Relaxed surfaces of Hf2C (P-3m1)

Miller indices refer to the conventional cell with roughly a = 3.3 Å, c = 5.3 Å. A slab's termination, or an adsorbate's site, needn't be the most stable one. Unless it was free, the lattice is the bulk crystal's, which may come from another functional.

A (0001) slab (3 C and 6 Hf atoms), relaxed in r2SCAN:
9
Lattice="3.2797 0 0 -1.6399 2.8403 0 0 0 28.1213" pbc="T T F"
Hf 1.64 0.947 7.543
C 0 0 8.749
Hf 0 1.894 10.043
Hf 1.64 0.947 12.797
C 0 0 14.061
Hf 0 1.894 15.325
Hf 1.64 0.947 18.079
C 0 0 19.372
Hf 0 1.894 20.579

A (01-13) slab (10 C and 20 Hf atoms), relaxed in r2SCAN:
30
Lattice="3.2797 0 0 -1.6399 10.0357 0 0 0 29.642" pbc="T T F"
Hf 1.64 1.433 7.617
C 1.64 10 8.082
Hf 0 8.638 8.75
Hf 0 3.868 9.023
C 1.64 2.435 9.558
Hf 0 0.912 10.213
Hf 1.64 6.314 10.546
C 0 4.83 11.054
Hf 1.64 3.355 11.649
Hf 0 8.7 11.967
C 1.64 7.232 12.579
Hf 0 5.751 13.166
Hf 0 1.083 13.497
C 0 9.652 14.071
Hf 1.64 8.178 14.635
Hf 1.64 3.491 15.007
C 0 2.017 15.571
Hf 1.64 0.55 16.145
Hf 0 5.918 16.476
C 1.64 4.437 17.063
Hf 0 2.969 17.675
Hf 1.64 8.314 17.993
C 0 6.839 18.588
Hf 1.64 5.355 19.096
Hf 1.64 0.721 19.429
C 1.64 9.234 20.084
Hf 0 7.801 20.619
Hf 0 3.031 20.892
C 1.64 1.668 21.56
Hf 0 0.2 22.025

A (01-11) slab (6 C and 12 Hf atoms), relaxed in r2SCAN:
18
Lattice="3.2797 0 0 -1.6399 6.0147 0 0 0 27.9985" pbc="T T F"
Hf -0.002 4.479 7.64
C 1.638 5.948 7.729
Hf 1.638 1.497 8.024
Hf 1.638 5.745 10.042
C 1.639 1.328 10.251
Hf -0.001 2.874 10.434
Hf 1.639 1.133 12.501
C 0 2.685 12.742
Hf 1.64 4.24 12.992
Hf 0 2.466 15.007
C 1.64 4.021 15.257
Hf 0.001 5.573 15.497
Hf 1.641 3.833 17.564
C 0.001 5.379 17.748
Hf 0.002 0.962 17.957
Hf 0.002 5.209 19.975
C 0.002 0.759 20.269
Hf 1.642 2.228 20.358

A (01-12) slab (8 C and 16 Hf atoms), relaxed in r2SCAN:
24
Lattice="3.2797 0 0 0 7.7704 0 0 0 29.1144" pbc="T T F"
Hf 1.64 1.549 7.63
C 0 0.002 7.757
Hf 1.64 6.307 8.158
Hf 0 3.613 9.476
C 1.64 2.081 9.733
Hf 0 0.479 10.053
Hf 1.64 5.711 11.329
C 0 4.148 11.656
Hf 1.64 2.589 11.953
Hf 0 0.015 13.311
C 1.64 6.231 13.585
Hf 0 4.686 13.854
Hf 1.64 2.078 15.261
C 0 0.534 15.529
Hf 1.64 6.75 15.803
Hf 0 4.176 17.162
C 1.64 2.617 17.459
Hf 0 1.054 17.786
Hf 1.64 6.286 19.061
C 0 4.684 19.381
Hf 1.64 3.151 19.638
Hf 0 0.458 20.956
C 1.64 6.763 21.358
Hf 0 5.216 21.485
